Relaxed point defects in MgBeTe2 (I-42d)

Each is one defect in a periodic cell, named by the atoms that it adds and removes. Nearby atoms may have rearranged, and its site needn't be the most stable one. Unless it was free, the lattice is the bulk crystal's, which may come from another functional.

Be in place of one Te atom (Be13Mg12Te23, charge +1, atomic moments summing to 0.6 μB), loosely relaxed in r2SCAN:
48
Lattice="3.0733 -9.22 -5.8737 3.0733 9.22 -5.8737 9.22 -3.0733 5.8737" pbc="T T T"
Mg 6.133 -3.11 -8.802
Mg 6.119 3.114 -8.771
Be 9.159 -0.069 -8.642
Te 4.573 -4.912 -7.354
Te 4.655 1.249 -7.373
Te 7.646 -1.33 -7.277
Be 6.062 -6.229 -5.963
Mg 3.095 3.081 -5.903
Be 6.113 6.174 -5.873
Mg 3.09 -9.183 -5.845
Mg 9.184 -3.148 -5.806
Be 6.136 -0.016 -5.845
Be 12.288 -0.012 -5.841
Mg 9.211 3.082 -5.83
Be 5.689 -7.837 -4.425
Te 7.325 -4.746 -4.378
Te 13.596 -4.594 -4.395
Te 4.861 -1.566 -4.417
Te 11.014 -1.558 -4.399
Te 7.405 1.532 -4.391
Te 4.88 4.626 -4.413
Be 6.13 -3.104 -2.956
Mg 3.068 0.002 -2.992
Mg 9.229 -6.179 -2.926
Be 12.291 -3.084 -2.94
Mg 9.223 0.001 -2.933
Be 6.155 3.097 -2.95
Be 12.27 3.118 -2.912
Te 4.606 -4.344 -1.459
Te 10.749 -4.349 -1.482
Te 7.676 -1.832 -1.501
Te 4.595 1.792 -1.504
Te 10.762 1.819 -1.472
Te 7.679 4.368 -1.473
Te 10.78 -10.463 -1.436
Te 7.657 -7.953 -1.442
Te 1.54 -1.745 -1.447
Mg 6.183 0.017 -0.059
Mg 12.283 -6.154 -0.024
Be 9.216 -3.076 -0.021
Be 9.236 3.098 -0.021
Te 10.493 -1.53 1.429
Te 4.28 -1.421 1.445
Te 7.955 1.551 1.442
Te 10.489 -7.673 1.479
Te 7.935 -4.574 1.48
Be 9.214 -0.006 2.896
Mg 6.128 -3.02 2.954
